Relaxed crystal structures

PmS2 (P21/c), relaxed in r2SCAN:
{"group": "P2_1/c", "cell": {"a": 8.068, "b": 4.018, "c": 8.018, "beta": 90.11}, "sites": [["Pm", "4e", 0.2245, 0.21, 0.3705], ["S", "4e", 0.1325, 0.738, 0.1257], ["S", "4e", 0.4971, 0.6558, 0.392]]}

YbS2 (Pa-3), relaxed in r2SCAN:
{"group": "Pa-3", "cell": {"a": 6.536}, "sites": [["Yb", "4a", 0, 0, 0], ["S", "8c", 0.4029, 0.4029, 0.4029]]}

CaS2 (Pa-3), relaxed in r2SCAN:
{"group": "Pa-3", "cell": {"a": 6.634}, "sites": [["Ca", "4a", 0, 0, 0], ["S", "8c", 0.4084, 0.4084, 0.4084]]}

AcS2 (P21/c), relaxed in r2SCAN:
{"group": "P2_1/c", "cell": {"a": 8.467, "b": 4.291, "c": 8.471, "beta": 89.71}, "sites": [["Ac", "4e", 0.2235, 0.2074, 0.368], ["S", "4e", 0.1349, 0.735, 0.1256], ["S", "4e", 0.4983, 0.6462, 0.3984]]}

ScS2 (Pnma), relaxed in r2SCAN:
{"group": "Pnma", "cell": {"a": 21.621, "b": 3.823, "c": 6.347}, "sites": [["Sc", "4c", 0.0613, 0.25, 0.6064], ["Sc", "4c", 0.3123, 0.25, 0.5411], ["S", "4c", 0.3501, 0.25, 0.9493], ["S", "4c", 0.1237, 0.25, 0.9489], ["S", "4c", 0.2711, 0.25, 0.1417], ["S", "4c", 1.002, 0.25, 0.2721]]}

NdS2 (Pnma), relaxed in r2SCAN:
{"group": "Pnma", "cell": {"a": 8.034, "b": 16.223, "c": 4.074}, "sites": [["Nd", "8d", 0.3707, 0.1121, 0.2173], ["S", "8d", 0.1253, 0.0663, 0.7403], ["S", "4c", 0.3988, 0.25, 0.6634], ["S", "4c", 0.6091, 0.25, 0.3549]]}

AcS2 (C2/m), relaxed in r2SCAN:
{"group": "C2/m", "cell": {"a": 7.275, "b": 5.572, "c": 8.167, "beta": 86.05}, "sites": [["Ac", "4i", 0.7046, 0, 0.2693], ["S", "4i", 0.7022, 0, 0.6347], ["S", "4g", 0, 0.188, 0]]}

YS2 (P21/c), relaxed in r2SCAN:
{"group": "P2_1/c", "cell": {"a": 7.477, "b": 4.956, "c": 7.49, "beta": 87.39}, "sites": [["Y", "4e", 0.2784, 0.0315, 0.3412], ["S", "4e", 0.6462, 0.0413, 0.3073], ["S", "4e", 1.0482, 0.1682, 0.0662]]}

LuTe2 (C2/m), relaxed in r2SCAN:
{"group": "C2/m", "cell": {"a": 10.375, "b": 4.622, "c": 8.143, "beta": 95.08}, "sites": [["Lu", "4i", 0.1842, 0, 0.2175], ["Te", "4i", 0.1266, 0, 0.8479], ["Te", "4i", 0.3774, 0, 0.5497]]}

AcS2 (P4bm), relaxed in r2SCAN:
{"group": "P4bm", "cell": {"a": 8.508, "c": 8.503}, "sites": [["Ac", "2a", 0, 0, 0.262], ["Ac", "2b", 0.5, 0, 0.2659], ["Ac", "4c", 0.2666, 0.7666, 0.7095], ["S", "2a", 0, 0, 0.627], ["S", "2b", 0.5, 0, 0.6208], ["S", "4c", 0.2544, 0.7544, 0.3535], ["S", "8d", 0.7344, 0.9435, -0.0082]]}

AcS2 (P-1), relaxed in r2SCAN:
{"group": "P-1", "cell": {"a": 8.433, "b": 4.301, "c": 12.82, "alpha": 87.59, "beta": 90.06, "gamma": 90.03}, "sites": [["Ac", "2i", 0.2226, 0.1786, 0.2433], ["Ac", "2i", 0.2264, 0.2445, 0.5788], ["Ac", "2i", 0.2225, 0.3022, 0.9126], ["S", "2i", 0.1356, 0.7257, 0.0831], ["S", "2i", 0.1364, 0.7422, 0.4194], ["S", "2i", 0.134, 0.7886, 0.7511], ["S", "2i", 0.502, 0.1384, 0.0672], ["S", "2i", 0.501, 0.6046, 0.2588], ["S", "2i", 0.5047, 0.292, 0.3907]]}

AcS2 (Pnma), relaxed in r2SCAN:
{"group": "Pnma", "cell": {"a": 8.428, "b": 16.949, "c": 4.288}, "sites": [["Ac", "8d", 0.1298, 0.1118, 0.2173], ["S", "4c", 0.0948, 0.25, 0.6625], ["S", "4c", 0.3934, 0.25, 0.1325], ["S", "8d", 0.1256, 0.5673, 0.2382]]}

AcS2 (P4/mbm), relaxed in r2SCAN:
{"group": "P4/mbm", "cell": {"a": 8.507, "c": 16.984}, "sites": [["Ac", "4e", 0, 0, 0.1386], ["Ac", "4f", 0, 0.5, 0.136], ["Ac", "8k", 0.2658, 0.7658, 0.3604], ["S", "4e", 0, 0, 0.3188], ["S", "4f", 0, 0.5, 0.3145], ["S", "8k", 0.2542, 0.7542, 0.182], ["S", "8i", 0.7395, 0.9368, 0], ["S", "8j", 0.7278, 0.949, 0.5]]}
